Relaxed crystal structures

CaLuNi2As2 (P63/mmc), relaxed in r2SCAN:
{"group": "P6_3/mmc", "cell": {"a": 3.986, "c": 15.924}, "sites": [["Ca", "2a", 0, 0, 0], ["Lu", "2b", 0, 0, 0.25], ["Ni", "4f", "1/3", "2/3", 0.141], ["As", "4f", "1/3", "2/3", 0.6268]]}

LuNi2Si3 (I4/mmm), relaxed in r2SCAN:
{"group": "I4/mmm", "cell": {"a": 3.829, "c": 23.76}, "sites": [["Lu", "4e", 0, 0, 0.15], ["Ni", "4d", 0, 0.5, 0.25], ["Ni", "4e", 0, 0, 0.4014], ["Si", "4e", 0, 0, 0.3054], ["Si", "8g", 0, 0.5, 0.0497]]}

Ni2AlSi3 (Pn-3m), relaxed in r2SCAN:
{"group": "Pn-3m", "origin": 1, "cell": {"a": 5.416}, "sites": [["Al", "2a", 0, 0, 0], ["Ni", "4b", 0.25, 0.25, 0.25], ["Si", "6d", 0, 0.5, 0.5]]}

ScTiNi2Si2 (P21/m), relaxed in r2SCAN:
{"group": "P2_1/m", "cell": {"a": 6.277, "b": 3.779, "c": 6.997, "beta": 89.68}, "sites": [["Sc", "2e", 0.0122, 0.25, 0.6928], ["Ti", "2e", 0.5111, 0.25, 0.8154], ["Ni", "2e", 0.1478, 0.25, 0.0647], ["Ni", "2e", 0.6538, 0.25, 0.4357], ["Si", "2e", 0.7634, 0.25, 0.1088], ["Si", "2e", 0.2912, 0.25, 0.3816]]}

ScZr3Ni2 (Fmm2), relaxed in r2SCAN:
{"group": "Fmm2", "cell": {"a": 5.205, "b": 8.702, "c": 9.695}, "sites": [["Sc", "4a", 0, 0, 0.165], ["Zr", "4a", 0, 0, 0.8506], ["Zr", "8c", 0, 0.3332, 0.0081], ["Ni", "8b", 0.25, 0.25, 0.2572]]}

ScHf3Ni2 (Fmm2), relaxed in r2SCAN:
{"group": "Fmm2", "cell": {"a": 5.182, "b": 8.667, "c": 9.545}, "sites": [["Sc", "4a", 0, 0, 0.165], ["Hf", "4a", 0, 0, 0.8545], ["Hf", "8c", 0, 0.3298, 0.0088], ["Ni", "8b", 0.25, 0.25, 0.2587]]}

ScZr3Ni2 (Pmc21), relaxed in r2SCAN:
{"group": "Pmc2_1", "cell": {"a": 4.521, "b": 7.775, "c": 6.417}, "sites": [["Sc", "2a", 0, 0.426, 0.02], ["Zr", "2b", 0.5, 0.0778, 0.9926], ["Zr", "2a", 0, 0.8376, 0.1557], ["Zr", "2b", 0.5, 0.658, 0.8521], ["Ni", "2a", 0, 0.838, 0.7618], ["Ni", "2b", 0.5, 0.6646, 0.2472]]}

Ni2InSn3 (Fmm2), relaxed in r2SCAN:
{"group": "Fmm2", "cell": {"a": 5.459, "b": 9.109, "c": 8.948}, "sites": [["In", "4a", 0, 0, 0.165], ["Sn", "4a", 0, 0, 0.8321], ["Sn", "8c", 0, 0.334, -0.0012], ["Ni", "8b", 0.25, 0.25, 0.2488]]}

ScZr3Ni2 (Cmmm), relaxed in r2SCAN:
{"group": "Cmmm", "cell": {"a": 5.303, "b": 9.191, "c": 9.076}, "sites": [["Sc", "4i", 0, 0.1649, 0], ["Zr", "4j", 0, 0.3366, 0.5], ["Zr", "4k", 0, 0, 0.3364], ["Zr", "4l", 0, 0.5, 0.1774], ["Ni", "8m", 0.25, 0.25, 0.241]]}

ScHfZr2Ni2 (Cmmm), relaxed in r2SCAN:
{"group": "Cmmm", "cell": {"a": 5.312, "b": 9.105, "c": 9.088}, "sites": [["Sc", "4i", 0, 0.1659, 0], ["Zr", "4j", 0, 0.3366, 0.5], ["Zr", "4k", 0, 0, 0.3362], ["Hf", "4l", 0, 0.5, 0.1801], ["Ni", "8m", 0.25, 0.25, 0.238]]}

LuZr3Ni2 (Cmmm), relaxed in r2SCAN:
{"group": "Cmmm", "cell": {"a": 5.406, "b": 9.165, "c": 9.222}, "sites": [["Lu", "4i", 0, 0.1683, 0], ["Zr", "4j", 0, 0.335, 0.5], ["Zr", "4k", 0, 0, 0.3382], ["Zr", "4l", 0, 0.5, 0.1801], ["Ni", "8m", 0.25, 0.25, 0.2505]]}

ScZr3Ni2 (Cmcm), relaxed in r2SCAN:
{"group": "Cmcm", "cell": {"a": 8.921, "b": 9.379, "c": 5.251}, "sites": [["Sc", "4c", 0, 0.908, 0.25], ["Zr", "4c", 0, 0.5835, 0.25], ["Zr", "8g", 0.3329, 0.7524, 0.25], ["Ni", "8e", 0.246, 0, 0]]}

ScZrTi2Ni2 (Pmc21), relaxed in r2SCAN:
{"group": "Pmc2_1", "cell": {"a": 4.3, "b": 7.414, "c": 6.303}, "sites": [["Sc", "2a", 0, 0.4307, 0.02], ["Zr", "2b", 0.5, 0.0766, 0.9844], ["Ti", "2a", 0, 0.8325, 0.1479], ["Ti", "2b", 0.5, 0.6657, 0.854], ["Ni", "2a", 0, 0.8436, 0.7735], ["Ni", "2b", 0.5, 0.6563, 0.2291]]}

ScZr3Ni2 (Fmm2), relaxed in PBEsol:
{"group": "Fmm2", "cell": {"a": 5.131, "b": 8.736, "c": 9.465}, "sites": [["Sc", "4a", 0, 0, 0.165], ["Zr", "4a", 0, 0, 0.8464], ["Zr", "8c", 0, 0.3348, 0.0053], ["Ni", "8b", 0.25, 0.25, 0.2546]]}
